Relaxed point defects in Te3Al2 (Cc)

Each is one defect in a periodic cell, named by the atoms that it adds and removes. Nearby atoms may have rearranged, and its site needn't be the most stable one. Unless it was free, the lattice is the bulk crystal's, which may come from another functional.

One Te vacancy (Al20Te29, charge +2), loosely relaxed in r2SCAN:
49
Lattice="-8.6691 0 -7.0259 6.4197 -11.0469 0.0716 -10.5899 -3.6823 6.8112" pbc="T T T"
Al -6.573 -3.097 -4.532
Al -6.43 -10.619 -4.389
Al -10.768 -2.964 -4.424
Al -4.42 -6.719 -4.313
Te -8.681 -4.436 -3.749
Te -6.497 -0.562 -3.661
Te -6.573 -8.074 -3.609
Te -4.273 -11.639 -3.473
Te -2.241 -8.017 -3.55
Te -4.824 -4.421 -3.077
Al -7.185 -4.569 -1.529
Al -13.646 -4.614 -1.375
Al -14.985 -7.882 -1.063
Al -12.84 -11.539 -0.991
Al -0.021 -4.356 -0.955
Al 0.011 -11.701 -0.926
Al -8.504 -11.453 -0.944
Al -6.315 -8.269 -0.945
Al -2.011 -7.883 -0.866
Al -2.272 -0.568 -0.819
Te -17.186 -6.587 -0.352
Te -12.828 -14.111 -0.304
Te -8.362 -6.704 -0.31
Te -15.09 -10.405 -0.172
Te -15.181 -2.936 -0.171
Te -2.196 -10.432 -0.127
Te -10.715 -10.212 -0.126
Te -4.272 -6.766 -0.105
Te -2.241 -3.12 -0.084
Te -6.315 -10.614 0.025
Te 2.058 -10.24 -0.009
Te 0.063 -6.702 0.033
Te -12.974 -6.641 -0.045
Te -6.707 -2.846 0.24
Al -8.412 -6.683 2.41
Al -10.566 -10.503 2.529
Al -2.041 -10.315 2.544
Al -8.409 -13.993 2.561
Al -4.155 -6.951 2.556
Te -4.369 -4.321 3.149
Te -10.692 -7.896 3.17
Te -6.389 -8.189 3.306
Te -12.756 -4.437 3.321
Te -0.001 -11.781 3.444
Te -4.252 -11.644 3.388
Te -8.253 -4.335 3.389
Te -8.492 -11.638 3.511
Te -2.063 -7.978 3.573
Al -10.461 -3.182 3.941

One Te vacancy (Al20Te29, charge -2), loosely relaxed in r2SCAN:
49
Lattice="-8.6691 0 -7.0259 6.4197 -11.0469 0.0716 -10.5899 -3.6823 6.8112" pbc="T T T"
Al -10.719 -3.05 -4.54
Al -4.326 -6.645 -4.437
Al -6.423 -10.583 -4.341
Al -6.524 -3.267 -4.319
Te -6.551 -7.952 -3.684
Te -6.418 -0.637 -3.671
Te -2.275 -8.087 -3.526
Te -8.739 -4.336 -3.462
Te -4.357 -4.313 -3.414
Te -4.413 -11.791 -3.317
Al -12.131 -4.38 -1.199
Al -6.539 -7.864 -0.989
Al -14.843 -7.798 -1.018
Al -0.121 -11.785 -0.921
Al -8.402 -11.548 -0.911
Al -2.148 -7.773 -0.863
Al 0.048 -4.388 -0.898
Al -2.06 -0.49 -0.922
Al -9.615 -3.953 -0.404
Te -14.938 -10.405 -0.306
Te -14.473 -3.048 -0.279
Te -10.695 -10.425 -0.166
Te -17.127 -6.695 -0.181
Te -2.153 -3.058 -0.176
Te -2.241 -10.342 -0.146
Te -12.764 -6.678 -0.076
Te -8.747 -6.633 -0.092
Te -4.378 -6.532 -0.116
Te 2.056 -10.477 0.005
Te -6.422 -10.212 0.014
Te -12.909 -14.065 0.063
Te -0.021 -6.735 0.093
Te -7.112 -2.978 0.06
Al -10.203 -3.426 2.185
Al -8.319 -14.079 2.444
Al -10.59 -10.619 2.51
Al -2.094 -10.358 2.533
Al -4.176 -6.869 2.542
Al -8.431 -6.7 2.538
Te -4.167 -11.854 3.228
Te -4.292 -4.307 3.242
Te -10.663 -8.046 3.251
Te -12.663 -4.372 3.266
Te 0.004 -11.759 3.442
Te -6.349 -8.17 3.354
Te -8.515 -11.738 3.483
Te -2.096 -8.004 3.515
Te -8.492 -4.514 3.825
Al -4.11 -11.809 5.903

One Te vacancy (Al20Te29, charge +1, atomic moments summing to 0.4 μB), loosely relaxed in r2SCAN:
49
Lattice="-8.6691 0 -7.0259 6.4197 -11.0469 0.0716 -10.5899 -3.6823 6.8112" pbc="T T T"
Al -6.551 -3.093 -4.531
Al -6.414 -10.623 -4.384
Al -10.779 -2.987 -4.423
Al -4.41 -6.721 -4.32
Te -8.657 -4.429 -3.746
Te -6.559 -8.075 -3.6
Te -2.217 -7.995 -3.557
Te -6.48 -0.565 -3.648
Te -4.238 -11.632 -3.515
Te -4.803 -4.419 -3.077
Al -14.264 -4.973 -1.567
Al -7.165 -4.567 -1.534
Al -12.841 -11.538 -0.976
Al -14.884 -7.842 -1.032
Al -0.001 -4.348 -0.955
Al 0.002 -11.71 -0.92
Al -8.529 -11.484 -0.913
Al -6.314 -8.267 -0.935
Al -2.013 -7.875 -0.873
Al -2.276 -0.562 -0.851
Te -12.837 -14.119 -0.318
Te -8.345 -6.687 -0.284
Te -17.149 -6.611 -0.348
Te -15.092 -10.406 -0.169
Te -15.242 -2.924 -0.165
Te -2.195 -10.422 -0.126
Te -10.728 -10.17 -0.141
Te -4.268 -6.772 -0.102
Te -2.216 -3.107 -0.102
Te -6.335 -10.61 0.03
Te 2.049 -10.252 -0.009
Te 0.058 -6.698 0.035
Te -12.947 -6.582 0.019
Te -6.747 -2.849 0.252
Al -8.348 -6.685 2.44
Al -8.418 -13.963 2.503
Al -10.548 -10.474 2.506
Al -2.021 -10.303 2.551
Al -4.125 -6.886 2.573
Te -10.652 -7.874 3.177
Te -4.318 -4.318 3.197
Te -6.333 -8.195 3.322
Te -12.764 -4.411 3.299
Te -4.231 -11.634 3.398
Te 0.012 -11.771 3.455
Te -8.496 -11.626 3.515
Te -8.195 -4.34 3.459
Te -2.035 -7.964 3.562
Al -10.446 -3.186 3.927

One Te vacancy (Al20Te29, charge -1, atomic moments summing to 0.4 μB), loosely relaxed in r2SCAN:
49
Lattice="-8.6691 0 -7.0259 6.4197 -11.0469 0.0716 -10.5899 -3.6823 6.8112" pbc="T T T"
Al -10.754 -3.028 -4.543
Al -4.316 -6.649 -4.429
Al -6.409 -10.595 -4.333
Al -6.489 -3.234 -4.327
Te -6.529 -7.972 -3.678
Te -6.457 -0.637 -3.646
Te -2.263 -8.075 -3.511
Te -8.738 -4.395 -3.547
Te -4.375 -4.316 -3.385
Te -4.375 -11.782 -3.32
Al -12.131 -4.396 -1.087
Al -6.47 -7.925 -0.989
Al -14.837 -7.784 -1.006
Al -0.169 -11.78 -0.9
Al -8.384 -11.566 -0.9
Al -2.131 -7.733 -0.85
Al 0.064 -4.384 -0.907
Al -9.437 -4.095 -0.857
Al -2.067 -0.501 -0.91
Te -14.938 -10.389 -0.295
Te -14.474 -3.083 -0.262
Te -10.675 -10.447 -0.162
Te -17.121 -6.663 -0.187
Te -8.705 -6.716 -0.161
Te -2.154 -3.075 -0.176
Te -2.251 -10.297 -0.139
Te -4.373 -6.514 -0.091
Te -12.903 -14.071 0.042
Te 2.035 -10.514 0.015
Te -6.39 -10.264 0.033
Te -12.726 -6.719 -0.047
Te 0.012 -6.721 0.1
Te -7.309 -2.921 0.202
Al -10.325 -3.293 2.265
Al -8.349 -14.07 2.464
Al -10.579 -10.619 2.512
Al -2.072 -10.343 2.532
Al -8.458 -6.708 2.485
Al -4.163 -6.864 2.564
Te -4.211 -11.763 3.235
Te -10.668 -8.04 3.243
Te -12.696 -4.39 3.262
Te -4.261 -4.31 3.325
Te -6.366 -8.125 3.359
Te 0.013 -11.764 3.452
Te -8.513 -11.739 3.508
Te -2.092 -8.005 3.541
Te -8.538 -4.474 3.705
Al -4.116 -11.796 5.921

One Al vacancy (Al19Te30, charge -3), relaxed in r2SCAN:
49
Lattice="-8.6691 0 -7.0259 6.4197 -11.0469 0.0716 -10.5899 -3.6823 6.8112" pbc="T T T"
Al -10.724 -2.996 -4.48
Al -6.424 -10.602 -4.409
Al -4.307 -6.652 -4.404
Al -6.482 -3.109 -4.271
Te -6.508 -8.004 -3.654
Te -6.461 -0.608 -3.65
Te -8.689 -4.456 -3.578
Te -2.207 -8.01 -3.535
Te -4.357 -11.707 -3.379
Te -4.38 -4.318 -3.407
Al 0.025 -11.8 -1.02
Al -12.773 -11.747 -1.032
Al -6.394 -8.104 -0.986
Al -14.94 -7.868 -0.989
Al -12.944 -4.311 -1.033
Al -2.012 -0.457 -0.968
Al -8.505 -11.647 -0.856
Al -2.067 -7.862 -0.879
Al 0.028 -4.362 -0.922
Al -8.519 -4.178 -0.913
Te -15.012 -10.456 -0.27
Te -10.715 -10.326 -0.155
Te -8.572 -6.768 -0.181
Te -17.16 -6.665 -0.19
Te -14.981 -3.055 -0.152
Te -2.14 -10.433 -0.124
Te -12.829 -6.726 -0.132
Te -4.321 -6.674 -0.096
Te -10.744 -3.047 -0.1
Te -2.135 -3.031 -0.116
Te -12.819 -14.079 0.002
Te -6.408 -10.424 0.024
Te 2.111 -10.4 -0.02
Te -6.429 -3.057 0.032
Te -0.013 -6.7 0.105
Al -2.076 -10.352 2.544
Al -8.507 -6.66 2.511
Al -10.457 -10.498 2.582
Al -4.221 -6.868 2.586
Al -10.63 -3.305 2.607
Te -10.771 -7.864 3.234
Te -4.243 -11.69 3.325
Te -4.273 -4.285 3.288
Te -12.913 -4.21 3.301
Te -8.545 -11.713 3.431
Te -6.438 -8.132 3.353
Te 0.005 -11.721 3.454
Te -2.122 -7.99 3.513
Te -8.428 -4.308 3.47

One Al vacancy (Al19Te30, charge -2, atomic moments summing to 0.6 μB), relaxed in r2SCAN:
49
Lattice="-8.6691 0 -7.0259 6.4197 -11.0469 0.0716 -10.5899 -3.6823 6.8112" pbc="T T T"
Al -10.731 -3.001 -4.462
Al -6.414 -10.623 -4.373
Al -4.376 -6.646 -4.404
Al -6.491 -3.113 -4.273
Te -6.549 -8.019 -3.642
Te -2.296 -8.046 -3.577
Te -8.691 -4.478 -3.61
Te -6.492 -0.622 -3.63
Te -4.336 -11.713 -3.364
Te -4.386 -4.313 -3.416
Al 0.032 -11.855 -1.004
Al -12.762 -11.776 -1.018
Al -6.373 -8.098 -0.972
Al -14.911 -7.846 -0.98
Al 0.057 -4.353 -0.954
Al -12.94 -4.28 -0.994
Al -1.979 -0.495 -0.959
Al -8.481 -11.632 -0.893
Al -2.083 -7.92 -0.914
Al -8.519 -4.208 -0.935
Te -14.974 -10.438 -0.266
Te -8.562 -6.786 -0.18
Te 0.189 -6.847 -0.238
Te -17.147 -6.67 -0.19
Te -2.131 -10.467 -0.123
Te -10.7 -10.326 -0.149
Te -12.8 -6.708 -0.133
Te -4.279 -6.666 -0.093
Te -2.119 -3.093 -0.109
Te -14.969 -2.995 -0.072
Te -10.721 -3.038 -0.106
Te -12.791 -14.108 0.012
Te 2.135 -10.49 0.016
Te -6.433 -3.109 0.041
Te -6.407 -10.427 0.053
Al -10.644 -10.422 2.544
Al -2.063 -10.326 2.541
Al -8.492 -6.631 2.499
Al -4.205 -6.838 2.6
Al -10.627 -3.275 2.601
Te -10.795 -7.803 3.206
Te -4.227 -11.657 3.345
Te -4.296 -4.258 3.319
Te -12.948 -4.097 3.316
Te -0.003 -11.741 3.443
Te -6.427 -8.097 3.362
Te -2.043 -7.926 3.419
Te -8.451 -4.3 3.504
Te -8.771 -11.659 3.674

One interstitial Te atom (Al20Te31, charge -2), loosely relaxed in r2SCAN:
51
Lattice="-8.6691 0 -7.0259 6.4197 -11.0469 0.0716 -10.5899 -3.6823 6.8112" pbc="T T T"
Al -10.687 -3.05 -4.549
Al -4.392 -6.647 -4.416
Al -6.489 -3.252 -4.326
Te -3.864 -11.707 -3.86
Al -6.26 -10.584 -3.865
Te -6.607 -7.881 -3.697
Te -2.276 -7.948 -3.597
Te -8.687 -4.531 -3.589
Te -6.533 -0.719 -3.605
Te -4.344 -4.291 -3.45
Te 1.349 -8.432 -2.619
Te -5.861 -10.663 -1.169
Al -6.425 -8.135 -0.995
Al -2.1 -7.846 -0.959
Al -12.846 -4.308 -0.973
Al 0.098 -11.728 -0.874
Al 0.007 -4.361 -0.89
Al -8.477 -4.207 -0.931
Al -14.932 -7.749 -0.815
Al -2.112 -0.512 -0.777
Al -8.473 -11.324 -0.716
Te -12.814 -14.025 -0.221
Te -10.976 -10.372 -0.209
Te -8.579 -6.77 -0.162
Te -17.223 -6.572 -0.165
Te -2.235 -3.144 -0.189
Te -14.987 -2.934 -0.158
Te -2.095 -10.406 -0.141
Te -4.356 -6.719 -0.051
Te -10.698 -2.988 -0.14
Te -12.782 -6.656 0.023
Te -6.415 -3.055 0.032
Te -0.139 -6.654 0.213
Te 2.134 -10.502 0.287
Te -7.867 -10.136 1.51
Al -10.32 -10.487 2.434
Al -2.059 -10.329 2.527
Al -8.522 -6.659 2.511
Al -8.545 -13.999 2.591
Al -4.134 -6.776 2.615
Al -10.614 -3.143 2.553
Te -4.363 -11.577 3.183
Te -10.725 -7.936 3.291
Te -12.853 -4.341 3.336
Te -4.271 -4.19 3.355
Te -8.514 -4.279 3.466
Te -0.047 -11.692 3.553
Te -2.118 -7.994 3.587
Te -6.354 -7.817 3.564
Al -4.348 -11.67 5.864
Te -6.521 -10.355 6.737

One interstitial Te atom (Al20Te31, charge -1, atomic moments summing to 0.6 μB), loosely relaxed in r2SCAN:
51
Lattice="-8.6691 0 -7.0259 6.4197 -11.0469 0.0716 -10.5899 -3.6823 6.8112" pbc="T T T"
Al -10.689 -3.01 -4.507
Al -4.343 -6.607 -4.424
Al -6.465 -3.226 -4.318
Al -6.359 -10.533 -3.928
Te -3.975 -11.659 -3.723
Te -6.585 -7.826 -3.73
Te -2.241 -7.948 -3.584
Te -8.678 -4.491 -3.578
Te -6.551 -0.679 -3.588
Te -4.323 -4.267 -3.424
Te -5.986 -10.571 -1.108
Al -6.378 -8.012 -1.063
Al -12.831 -4.346 -0.983
Al -14.926 -7.76 -0.857
Al -2.089 -7.823 -0.929
Al 0.014 -4.355 -0.881
Al -8.484 -4.23 -0.911
Al 0.05 -11.75 -0.847
Al -2.133 -0.487 -0.783
Al -8.566 -11.454 -0.741
Te -15.161 -10.358 -0.281
Te -12.845 -14.03 -0.156
Te -10.961 -10.344 -0.229
Te -17.203 -6.583 -0.165
Te -15.026 -3.044 -0.189
Te -2.142 -10.399 -0.144
Te -8.579 -6.816 -0.14
Te -4.317 -6.654 -0.058
Te -2.213 -3.106 -0.148
Te -10.703 -2.995 -0.138
Te -12.777 -6.691 0.009
Te -6.418 -3.076 0.042
Te 2.087 -10.447 0.242
Te -0.09 -6.663 0.193
Te -7.81 -10.411 1.556
Al -10.417 -10.479 2.416
Al -2.077 -10.328 2.525
Al -8.489 -6.629 2.534
Al -10.613 -3.154 2.548
Al -8.53 -14.053 2.558
Al -4.119 -6.772 2.615
Te -4.354 -11.597 3.21
Te -10.688 -7.932 3.28
Te -12.84 -4.371 3.34
Te -4.268 -4.192 3.359
Te -0.069 -11.73 3.508
Te -6.342 -7.863 3.516
Te -8.512 -4.263 3.491
Te -2.09 -7.987 3.562
Te -9.074 -12.045 4.089
Al -4.334 -11.689 5.882

One interstitial Te atom (Al20Te31, charge -3, atomic moments summing to 0.4 μB), relaxed in r2SCAN:
51
Lattice="-8.6691 0 -7.0259 6.4197 -11.0469 0.0716 -10.5899 -3.6823 6.8112" pbc="T T T"
Al -10.659 -2.977 -4.516
Al -4.42 -6.702 -4.352
Al -6.477 -3.233 -4.309
Te -3.824 -11.577 -4.085
Al -6.314 -10.618 -3.923
Te -6.574 -7.956 -3.564
Te -2.23 -7.921 -3.566
Te -8.681 -4.47 -3.557
Te -6.498 -0.684 -3.59
Te -4.348 -4.311 -3.44
Te -5.904 -11.072 -1.325
Al 0.083 -11.706 -0.857
Al -2.152 -7.793 -0.908
Al 0.005 -4.381 -0.875
Al -12.821 -4.263 -0.941
Al -8.481 -4.161 -0.892
Al -8.475 -11.364 -0.76
Al -14.901 -7.722 -0.775
Al -6.589 -8.503 -0.731
Al -2.103 -0.515 -0.696
Te -12.753 -13.985 -0.352
Te -8.67 -6.659 -0.254
Te -2.135 -10.384 -0.18
Te -15.179 -10.326 -0.24
Te -10.96 -10.347 -0.238
Te -2.238 -3.165 -0.154
Te -17.226 -6.578 -0.148
Te -15.017 -2.969 -0.138
Te -4.459 -6.839 0.004
Te -10.684 -2.971 -0.049
Te -6.398 -3.023 0.046
Te -12.755 -6.618 0.056
Te 2.113 -10.434 0.245
Te -0.116 -6.677 0.22
Te -7.832 -9.879 1.37
Al -10.359 -10.428 2.405
Al -8.522 -6.777 2.381
Al -2.128 -10.32 2.493
Al -8.491 -14.031 2.589
Al -4.094 -6.742 2.631
Al -10.568 -3.166 2.637
Te -4.433 -11.571 3.155
Te -10.757 -7.921 3.31
Te -12.826 -4.361 3.396
Te -4.227 -4.14 3.391
Te -0.139 -11.702 3.479
Te -8.486 -4.397 3.453
Te -2.081 -7.993 3.565
Te -6.301 -7.773 3.627
Te -9.069 -12.026 4.05
Al -4.36 -11.607 5.828

One interstitial Al atom (Al21Te30, charge +3), relaxed in r2SCAN:
51
Lattice="-8.6691 0 -7.0259 6.4197 -11.0469 0.0716 -10.5899 -3.6823 6.8112" pbc="T T T"
Al -10.831 -2.944 -4.515
Al -6.486 -10.546 -4.427
Al -4.417 -6.786 -4.378
Al -6.655 -3.02 -4.4
Te -4.392 -4.222 -3.717
Te -6.651 -7.966 -3.62
Te -8.759 -4.378 -3.639
Te -6.607 -0.45 -3.642
Te -4.389 -11.62 -3.469
Te -2.235 -8.061 -3.545
Al -12.819 -4.365 -1.09
Al -8.614 -11.601 -1.007
Al -6.398 -7.936 -0.977
Al -8.505 -4.138 -0.98
Al -12.879 -11.693 -0.934
Al 0.026 -11.749 -0.914
Al -2.036 -7.837 -0.868
Al 0.084 -4.362 -0.88
Al -2.077 -0.48 -0.851
Te -8.646 -6.748 -0.273
Te -15.046 -3.092 -0.284
Te -6.313 -10.49 -0.224
Te -15.068 -10.398 -0.215
Te -2.191 -10.43 -0.172
Te -10.734 -10.248 -0.21
Te -12.592 -6.743 -0.212
Te -4.28 -6.592 -0.167
Te -17.109 -6.548 -0.235
Te -6.317 -3.112 -0.151
Te -2.147 -3.066 -0.155
Te -10.742 -2.913 -0.226
Te -12.78 -14.09 -0.125
Te 2.098 -10.311 -0.054
Te 0.094 -6.751 0.028
Al -14.831 -7.794 0.385
Al -8.498 -14.059 2.431
Al -6.539 -10.326 2.39
Al -8.566 -6.591 2.366
Al -10.67 -3.253 2.403
Al -10.707 -10.374 2.458
Al -2.066 -10.214 2.456
Al -4.202 -6.798 2.501
Te -4.307 -11.631 3.32
Te -10.756 -7.859 3.253
Te -12.884 -4.4 3.269
Te -4.385 -4.231 3.271
Te -0.078 -11.761 3.355
Te -6.474 -7.9 3.422
Te -8.552 -4.252 3.403
Te -8.575 -11.611 3.484
Te -2.127 -7.91 3.482

Te in place of one Al atom (Al19Te31, charge +3), relaxed in r2SCAN:
50
Lattice="-8.6691 0 -7.0259 6.4197 -11.0469 0.0716 -10.5899 -3.6823 6.8112" pbc="T T T"
Al -6.356 -10.553 -4.358
Al -4.436 -6.576 -4.376
Al -6.437 -3.181 -4.391
Al -10.73 -2.999 -4.442
Te -2.389 -8.057 -3.572
Te -6.585 -7.99 -3.628
Te -8.64 -4.416 -3.628
Te -6.752 -0.559 -3.626
Te -4.261 -11.693 -3.36
Te -4.343 -4.22 -3.391
Al -12.704 -4.475 -1.074
Al -12.797 -11.773 -0.971
Al -6.424 -8.137 -0.955
Al -14.874 -7.887 -1.017
Al -8.463 -11.562 -0.949
Al -2.23 -7.965 -0.915
Al 0.055 -4.254 -0.941
Al -8.473 -4.238 -0.937
Al 0.007 -11.812 -0.832
Al -2.006 -0.571 -0.837
Te -15.031 -3.197 -0.466
Te -14.991 -10.438 -0.223
Te 0.131 -6.857 -0.242
Te -8.616 -6.809 -0.196
Te -17.095 -6.64 -0.238
Te -10.687 -2.973 -0.187
Te -2.194 -10.502 -0.103
Te -10.684 -10.394 -0.072
Te -12.709 -6.845 -0.144
Te -4.356 -6.645 -0.119
Te -2.188 -3.153 -0.089
Te -12.789 -14.143 -0.026
Te 2.158 -10.436 -0.028
Te -6.388 -3.125 0.037
Te -6.383 -10.504 0.075
Al -8.431 -6.639 2.446
Te -8.446 -13.937 2.475
Al -10.48 -3.086 2.47
Al -10.851 -10.335 2.591
Al -2.033 -10.3 2.565
Al -4.196 -6.851 2.552
Te -10.779 -7.741 3.237
Te -12.617 -4.542 3.244
Te -6.399 -8.114 3.339
Te -1.935 -7.834 3.27
Te -4.301 -4.264 3.311
Te 0.042 -11.763 3.416
Te -4.262 -11.591 3.379
Te -8.505 -4.311 3.527
Te -9.038 -11.291 4.237

Te in place of one Al atom (Al19Te31, charge +2, atomic moments summing to 0.6 μB), loosely relaxed in r2SCAN:
50
Lattice="-8.6691 0 -7.0259 6.4197 -11.0469 0.0716 -10.5899 -3.6823 6.8112" pbc="T T T"
Al -10.736 -3.008 -4.455
Al -6.374 -10.55 -4.372
Al -4.437 -6.552 -4.391
Al -6.504 -3.168 -4.372
Te -6.578 -7.977 -3.641
Te -2.398 -8.023 -3.565
Te -8.683 -4.468 -3.633
Te -6.926 -0.612 -3.597
Te -4.385 -4.199 -3.402
Te -4.323 -11.716 -3.346
Al -12.74 -4.418 -1.071
Al -12.784 -11.749 -0.982
Al -8.453 -11.494 -0.975
Al -6.393 -8.1 -0.968
Al -14.878 -7.856 -1.002
Al -0.023 -11.813 -0.868
Al -2.176 -7.91 -0.908
Al 0.079 -4.282 -0.949
Al -8.492 -4.233 -0.947
Al -1.961 -0.556 -0.821
Te -15.054 -3.097 -0.536
Te -14.989 -10.421 -0.243
Te -8.596 -6.805 -0.197
Te 0.172 -6.84 -0.243
Te -17.108 -6.623 -0.235
Te -10.689 -2.965 -0.165
Te -10.684 -10.35 -0.088
Te -2.187 -10.447 -0.091
Te -12.769 -6.754 -0.068
Te -4.326 -6.625 -0.098
Te -2.156 -3.144 -0.101
Te -12.758 -14.106 -0.003
Te 2.165 -10.475 -0.025
Te -6.407 -3.116 0.025
Te -6.374 -10.453 0.066
Te -8.495 -14.089 2.409
Al -8.423 -6.656 2.454
Al -10.421 -3.101 2.503
Al -10.776 -10.426 2.579
Al -2.053 -10.274 2.568
Al -4.193 -6.864 2.574
Te -10.726 -7.83 3.225
Te -12.506 -4.508 3.319
Te -4.297 -4.277 3.304
Te 0.024 -11.73 3.396
Te -4.252 -11.603 3.368
Te -6.397 -8.128 3.356
Te -1.992 -7.867 3.402
Te -8.392 -4.308 3.477
Te -9.065 -11.611 4.173

Al in place of one Te atom (Al21Te29, charge +1), relaxed in r2SCAN:
50
Lattice="-8.6691 0 -7.0259 6.4197 -11.0469 0.0716 -10.5899 -3.6823 6.8112" pbc="T T T"
Al -10.785 -3.024 -4.458
Al -6.398 -10.529 -4.374
Al -4.321 -6.655 -4.376
Al -6.469 -3.203 -4.302
Te -4.172 -11.612 -3.692
Te -6.537 -7.952 -3.593
Te -8.703 -4.439 -3.564
Te -6.571 -0.613 -3.614
Te -2.215 -8.048 -3.537
Te -4.355 -4.299 -3.402
Al -12.59 -11.782 -1.061
Al -12.917 -4.401 -1.004
Al 0.068 -11.769 -0.874
Al -8.469 -11.489 -0.908
Al -6.403 -8.068 -0.911
Al -14.899 -7.937 -0.925
Al -8.553 -4.152 -0.908
Al -2.05 -7.9 -0.847
Al 0.007 -4.525 -0.813
Al -2.012 -0.838 -0.741
Te -14.898 -10.554 -0.231
Te -17.191 -6.739 -0.171
Te -15.11 -3.026 -0.228
Te -10.819 -2.917 -0.223
Te -2.134 -10.47 -0.126
Te -10.654 -10.206 -0.148
Te -4.294 -6.703 -0.051
Te -2.286 -3.381 -0.078
Te -6.319 -10.451 -0.018
Te 2.239 -10.44 -0.036
Te -12.839 -6.741 -0.004
Te -8.585 -6.692 -0.018
Te 0.094 -6.889 0.107
Te -6.458 -3.074 0.071
Al -10.805 -2.956 2.429
Al -8.556 -13.992 2.518
Al -10.565 -10.504 2.517
Al -2.033 -10.273 2.531
Al -4.182 -6.854 2.623
Al -8.576 -6.589 2.661
Te -4.316 -11.446 3.29
Te -10.759 -7.93 3.335
Te -12.886 -4.349 3.277
Te 0.029 -11.721 3.442
Te -6.468 -7.993 3.424
Te -4.357 -4.266 3.36
Te -8.502 -11.642 3.49
Te -2.089 -7.949 3.587
Te -8.747 -4.075 3.638
Al -3.923 -14.394 5.872

Al in place of one Te atom (Al21Te29, charge +3), relaxed in r2SCAN:
50
Lattice="-8.6691 0 -7.0259 6.4197 -11.0469 0.0716 -10.5899 -3.6823 6.8112" pbc="T T T"
Al -6.552 -10.545 -4.385
Al -4.272 -6.649 -4.368
Al -10.718 -3.18 -4.438
Al -6.445 -3.224 -4.232
Te -6.597 -0.604 -3.652
Te -2.216 -8.135 -3.553
Te -6.503 -8 -3.616
Te -4.338 -11.721 -3.504
Te -4.271 -4.301 -3.414
Te -8.673 -4.341 -3.188
Al -5.241 -12.724 -1.187
Al -12.815 -4.11 -1.161
Al -12.875 -11.583 -1.04
Al -6.225 -8.235 -1.002
Al 0.051 -11.773 -0.93
Al -8.707 -11.654 -0.925
Al -2.025 -7.982 -0.869
Al -14.761 -7.691 -0.869
Al 0.146 -4.53 -0.853
Al -2.257 -0.663 -0.885
Al -8.088 -4.378 -0.441
Te -15.175 -3.152 -0.288
Te -15.015 -10.322 -0.216
Te -8.444 -7.025 -0.193
Te -2.209 -10.604 -0.103
Te -10.768 -10.258 -0.113
Te -4.242 -6.794 -0.07
Te -17.128 -6.717 -0.121
Te -12.615 -6.457 -0.091
Te -2.053 -3.202 -0.06
Te -5.926 -3.066 -0.114
Te 2.106 -10.281 -0.006
Te -6.457 -10.67 0.062
Te 0.039 -6.867 0.164
Te -8.696 -4.146 2.334
Al -8.556 -14.032 2.474
Al -8.512 -6.783 2.459
Al -10.576 -10.566 2.559
Al -2.093 -10.362 2.573
Al -4.139 -6.922 2.616
Te -4.364 -4.3 3.211
Te -4.384 -11.537 3.335
Te -10.724 -7.974 3.312
Te -12.928 -4.504 3.267
Te -0.041 -11.856 3.429
Te -8.474 -11.687 3.471
Te -6.402 -8.001 3.485
Te -2.054 -8.031 3.582
Al -10.716 -3.109 3.658
Te -4.061 -14.22 6.426

Al in place of one Te atom (Al21Te29, charge -1), relaxed in r2SCAN:
50
Lattice="-8.6691 0 -7.0259 6.4197 -11.0469 0.0716 -10.5899 -3.6823 6.8112" pbc="T T T"
Al -10.728 -3.133 -4.49
Al -4.327 -6.672 -4.401
Al -6.41 -3.194 -4.416
Al -6.379 -10.678 -4.252
Te -8.583 -4.495 -3.704
Te -6.489 -8.071 -3.606
Te -6.531 -0.62 -3.614
Te -2.242 -8.091 -3.527
Te -4.32 -4.317 -3.449
Te -4.385 -11.932 -3.161
Al -12.866 -4.236 -1.165
Al -12.818 -11.721 -0.989
Al -14.902 -7.823 -1.012
Al -8.505 -4.001 -1.027
Al 0.099 -11.794 -0.867
Al -8.566 -11.562 -0.881
Al -6.436 -8.11 -0.931
Al -2.067 -7.909 -0.86
Al 0.038 -4.386 -0.924
Al -2.061 -0.467 -0.897
Te -15.028 -10.415 -0.254
Te -17.146 -6.632 -0.267
Te -15.168 -3.078 -0.285
Al -10.772 -3.148 -0.26
Te -8.554 -6.672 -0.211
Te -2.12 -10.493 -0.081
Te -10.755 -10.266 -0.129
Te -4.31 -6.741 -0.099
Te -12.846 -6.629 -0.134
Te -6.267 -3.12 -0.085
Te -2.133 -3.053 -0.137
Te -12.871 -14.069 0.029
Te -6.449 -10.469 0.069
Te 2.15 -10.375 0.097
Te 0.023 -6.753 0.056
Al -10.598 -3.008 2.307
Al -8.508 -14.042 2.447
Al -8.498 -6.573 2.447
Al -10.593 -10.539 2.536
Al -2.062 -10.306 2.594
Al -4.212 -6.905 2.582
Te -10.698 -7.953 3.226
Te -4.373 -4.325 3.169
Te -6.467 -8.076 3.344
Te -12.805 -4.31 3.268
Te -4.277 -11.555 3.388
Te -0.021 -11.786 3.464
Te -8.541 -11.715 3.5
Te -2.071 -7.939 3.524
Te -8.632 -4.265 3.498
